Relaxed point defects in PdInSb (F-43m)

Each is one defect in a periodic cell, named by the atoms that it adds and removes. Nearby atoms may have rearranged, and its site needn't be the most stable one. Unless it was free, the lattice is the bulk crystal's, which may come from another functional.

One Sb vacancy (In16Pd16Sb15), relaxed in r2SCAN:
47
Lattice="6.4737 6.4737 -6.4737 -6.4737 6.4737 -6.4737 -6.4737 6.4737 6.4737" pbc="T T T"
In 0 9.711 -9.711
Sb -0.014 12.933 -9.739
Pd -1.671 8.145 -8.075
Pd -4.803 11.276 -8.075
Sb 3.208 6.488 -6.459
Sb 0.014 9.739 -6.488
Sb -3.208 12.962 -6.488
Sb -6.459 16.155 -6.459
In -0.092 6.566 -6.382
In -6.382 12.855 -6.382
In -3.237 9.711 -6.203
Pd -4.972 7.976 -4.972
Pd -1.502 11.445 -4.972
Pd -1.671 4.872 -4.803
Pd 1.601 8.145 -4.803
Pd -8.075 11.276 -4.803
Pd -4.803 14.549 -4.803
Sb -3.237 3.237 -3.237
In 0 3.237 -3.237
Sb 3.237 3.237 -3.237
Sb 0.014 6.459 -3.208
In 3.237 6.474 -3.237
In -3.237 6.745 -3.237
In -6.203 9.711 -3.237
In -0.271 9.711 -3.237
In -3.237 12.676 -3.237
Sb -6.488 12.962 -3.208
Pd -4.803 4.872 -1.671
Pd -8.075 8.145 -1.671
Pd 1.601 11.276 -1.671
Pd -1.671 14.549 -1.671
Pd -1.502 7.976 -1.502
Pd -4.972 11.445 -1.502
In -3.237 9.711 -0.271
In -6.382 6.566 -0.092
In -0.092 12.855 -0.092
In -3.237 3.237 0
Sb -0.014 3.208 -0.014
Sb -3.208 6.459 0.014
In -9.711 9.711 0
Sb -6.488 9.739 0.014
Sb -9.739 12.933 -0.014
Pd -4.803 8.145 1.601
Pd -1.671 11.276 1.601
Sb -3.237 3.237 3.237
Sb -6.459 6.488 3.208
In -3.237 6.474 3.237
